Relaxed structures from a DFT study of these cases:
- Al (Fm-3m)
- pseudomorphic Al on Zn(0001)

They can include metastable forms and reference structures, such as a clean host or a free molecule. Learned potentials proposed many of the starting structures, and made any amorphous part.

Whole layers (AlZn8), relaxed in r2SCAN+rVV10 with the first 2 atoms held:
9
Lattice="2.5944 0 0 1.2972 2.2468 0 0 0 39.1" pbc="T T F"
Zn 0 0 2
Zn 2.594 1.498 4.44
Zn 0 0 6.842
Zn 2.594 1.498 9.273
Zn 0 0 11.738
Zn 2.594 1.498 14.213
Zn 0 0 16.663
Zn 2.594 1.498 19.042
Al 0 0 21.479

Whole layers (AlZn8), relaxed in r2SCAN+rVV10 with the first 2 atoms held:
9
Lattice="2.5944 0 0 1.2972 2.2468 0 0 0 39.1" pbc="T T F"
Zn 0 0 2
Zn 2.594 1.498 4.44
Zn 1.297 2.246 6.841
Zn 2.594 1.496 9.268
Zn 1.297 2.245 11.732
Zn 2.594 1.495 14.204
Zn 1.297 2.244 16.642
Zn 2.594 1.495 19.009
Al 1.297 0.746 21.435

Whole layers (AlZn8), relaxed in PBEsol with the first 2 atoms held:
9
Lattice="2.5966 0 0 1.2983 2.2487 0 0 0 39.1332" pbc="T T F"
Zn 0 0 2.002
Zn 2.597 1.499 4.444
Zn 2.597 0.001 6.849
Zn 2.597 1.501 9.282
Zn 2.597 0.003 11.74
Zn 2.597 1.502 14.204
Zn 2.597 0.004 16.643
Zn 2.597 1.503 19.019
Al 1.298 0.753 21.458

Whole layers (AlZn8), relaxed in rev-vdW-DF2 with the first 2 atoms held:
9
Lattice="2.6269 0 0 1.3135 2.275 0 0 0 39.5899" pbc="T T F"
Zn 0 0 2.025
Zn 2.627 1.517 4.496
Zn 2.627 0.002 6.985
Zn 2.627 1.52 9.517
Zn 2.627 0.005 12.047
Zn 2.627 1.522 14.605
Zn 2.627 0.007 17.141
Zn 2.627 1.524 19.618
Al 1.313 0.767 22.125

Whole layers (AlZn8), relaxed in RPBE with the first 2 atoms held:
9
Lattice="2.6765 0 0 1.3383 2.3179 0 0 0 40.3375" pbc="T T F"
Zn 0 0 2.063
Zn 2.677 1.545 4.581
Zn 1.338 2.317 7.122
Zn 2.676 1.544 9.707
Zn 1.338 2.317 12.29
Zn 2.677 1.544 14.909
Zn 1.338 2.317 17.499
Zn 2.676 1.544 20.011
Al 1.338 0.772 22.518

Whole layers (Al2Zn8), relaxed in r2SCAN+rVV10 with the first 2 atoms held:
10
Lattice="2.5944 0 0 1.2972 2.2468 0 0 0 39.1" pbc="T T F"
Zn 0 0 2
Zn 2.594 1.498 4.44
Zn 2.594 0.001 6.838
Zn 2.594 1.499 9.274
Zn 2.594 0.002 11.742
Zn 2.594 1.5 14.194
Zn 2.594 0.003 16.618
Zn 2.594 1.501 19.054
Al 1.297 0.753 21.587
Al 2.594 1.502 24.075

Whole layers (Al2Zn8), relaxed in r2SCAN+rVV10 with the first 2 atoms held:
10
Lattice="2.5944 0 0 1.2972 2.2468 0 0 0 39.1" pbc="T T F"
Zn 0 0 2
Zn 2.594 1.498 4.44
Zn 1.297 2.245 6.836
Zn 2.594 1.495 9.268
Zn 1.297 2.242 11.741
Zn 2.594 1.491 14.195
Zn 1.297 2.239 16.638
Zn 2.594 1.489 19.086
Al 1.297 0.739 21.595
Al 1.297 2.235 24.08

Whole layers (Al2Zn8), relaxed in PBEsol with the first 2 atoms held:
10
Lattice="2.5966 0 0 1.2983 2.2487 0 0 0 39.1332" pbc="T T F"
Zn 0 0 2.002
Zn 2.597 1.499 4.444
Zn 2.597 0.003 6.84
Zn 2.597 1.504 9.273
Zn 2.597 0.007 11.738
Zn 2.597 1.508 14.187
Zn 2.597 0.01 16.623
Zn 2.597 1.51 19.062
Al 1.298 0.761 21.579
Al 2.597 0.012 24.089

Whole layers (Al2Zn8), relaxed in rev-vdW-DF2 with the first 2 atoms held:
10
Lattice="2.6269 0 0 1.3135 2.275 0 0 0 39.5899" pbc="T T F"
Zn 0 0 2.025
Zn 2.627 1.517 4.496
Zn 0 0 6.965
Zn 2.627 1.516 9.482
Zn 1.313 2.274 12.027
Zn 2.627 1.516 14.558
Zn 1.313 2.274 17.07
Zn 2.627 1.516 19.593
Al 1.313 0.757 22.175
Al 1.313 2.272 24.709

Whole layers (Al2Zn8), relaxed in RPBE with the first 2 atoms held:
10
Lattice="2.6765 0 0 1.3383 2.3179 0 0 0 40.3375" pbc="T T F"
Zn 0 0 2.063
Zn 2.677 1.545 4.581
Zn 1.338 2.315 7.104
Zn 2.677 1.539 9.677
Zn 1.339 2.31 12.276
Zn 2.677 1.535 14.862
Zn 1.339 2.307 17.435
Zn 2.677 1.534 20.023
Al 1.339 0.761 22.606
Al 1.339 2.306 25.132

Whole layers (Al3Zn8), relaxed in r2SCAN+rVV10 with the first 2 atoms held:
11
Lattice="2.5944 0 0 1.2972 2.2468 0 0 0 39.1" pbc="T T F"
Zn 0 0 2
Zn 2.594 1.498 4.44
Zn 1.297 2.245 6.829
Zn 2.594 1.494 9.251
Zn 1.297 2.241 11.715
Zn 2.594 1.489 14.183
Zn 1.297 2.236 16.624
Zn 2.594 1.486 19.038
Al 1.297 0.735 21.466
Al 1.297 2.231 23.943
Al 1.297 0.732 26.403

Whole layers (Al3Zn8), relaxed in r2SCAN+rVV10 with the first 2 atoms held:
11
Lattice="2.5944 0 0 1.2972 2.2468 0 0 0 39.1" pbc="T T F"
Zn 0 0 2
Zn 2.594 1.498 4.44
Zn 2.594 0.002 6.83
Zn 2.594 1.501 9.251
Zn 2.594 0.005 11.718
Zn 2.594 1.505 14.182
Zn 2.594 0.008 16.617
Zn 2.594 1.507 19.016
Al 1.297 0.759 21.455
Al 2.594 0.01 23.925
Al 2.594 1.508 26.378

Whole layers (Al3Zn8), relaxed in PBEsol with the first 2 atoms held:
11
Lattice="2.5966 0 0 1.2983 2.2487 0 0 0 39.1332" pbc="T T F"
Zn 0 0 2.002
Zn 2.597 1.499 4.444
Zn 2.597 0.003 6.838
Zn 2.597 1.506 9.263
Zn 2.597 0.01 11.722
Zn 2.597 1.511 14.178
Zn 2.597 0.014 16.614
Zn 2.597 1.514 19.015
Al 1.298 0.764 21.473
Al 2.597 0.014 23.983
Al 2.597 1.513 26.466

Whole layers (Al3Zn8), relaxed in rev-vdW-DF2 with the first 2 atoms held:
11
Lattice="2.6269 0 0 1.3135 2.275 0 0 0 39.5899" pbc="T T F"
Zn 0 0 2.025
Zn 2.627 1.517 4.496
Zn 0 0 6.975
Zn 2.627 1.516 9.492
Zn 1.313 2.274 12.027
Zn 2.627 1.516 14.563
Zn 1.313 2.274 17.088
Zn 2.627 1.516 19.576
Al 1.313 0.758 22.095
Al 1.313 2.274 24.631
Al 2.627 1.516 27.145

Whole layers (Al3Zn8), relaxed in RPBE with the first 2 atoms held:
11
Lattice="2.6765 0 0 1.3383 2.3179 0 0 0 40.3375" pbc="T T F"
Zn 0 0 2.063
Zn 2.677 1.545 4.581
Zn 4.014 2.317 7.109
Zn 2.674 1.543 9.677
Zn 4.011 2.314 12.27
Zn 2.672 1.541 14.865
Zn 4.01 2.313 17.442
Zn 2.672 1.541 19.979
Al 1.335 0.769 22.509
Al 4.011 2.314 25.017
Al 2.673 1.542 27.511

Whole layers (AlZn8), relaxed in r2SCAN+rVV10 with the first 2 atoms held:
9
Lattice="2.5944 0 0 1.2972 2.2468 0 0 0 39.1" pbc="T T F"
Zn 0 0 2
Zn 2.594 1.498 4.44
Zn 2.594 0.001 6.846
Zn 2.594 1.499 9.291
Zn 2.594 0.002 11.754
Zn 2.594 1.501 14.211
Zn 2.594 0.004 16.64
Al 2.594 1.502 19.111
Zn 1.297 0.753 21.601

Whole layers (AlZn8), relaxed in PBEsol with the first 2 atoms held:
9
Lattice="2.5966 0 0 1.2983 2.2487 0 0 0 39.1332" pbc="T T F"
Zn 0 0 2.002
Zn 2.597 1.499 4.444
Zn 1.298 2.247 6.851
Zn 2.597 1.497 9.298
Zn 1.298 2.245 11.753
Zn 2.597 1.495 14.205
Zn 1.298 2.244 16.632
Al 2.597 1.493 19.129
Zn 1.298 0.743 21.637

Whole layers (AlZn8), relaxed in rev-vdW-DF2 with the first 2 atoms held:
9
Lattice="2.6269 0 0 1.3135 2.275 0 0 0 39.5899" pbc="T T F"
Zn 0 0 2.025
Zn 2.627 1.517 4.496
Zn 0 0 6.981
Zn 2.627 1.517 9.521
Zn 0 0 12.055
Zn 2.627 1.517 14.597
Zn 2.627 0.001 17.117
Al 2.627 1.518 19.691
Zn 1.313 0.762 22.278

Whole layers (AlZn8), relaxed in RPBE with the first 2 atoms held:
9
Lattice="2.6765 0 0 1.3383 2.3179 0 0 0 40.3375" pbc="T T F"
Zn 0 0 2.063
Zn 2.677 1.545 4.581
Zn 2.677 0.001 7.117
Zn 2.676 1.548 9.706
Zn 2.677 0.004 12.294
Zn 2.677 1.551 14.895
Zn 2.677 0.007 17.466
Al 2.677 1.552 20.03
Zn 1.338 0.78 22.617
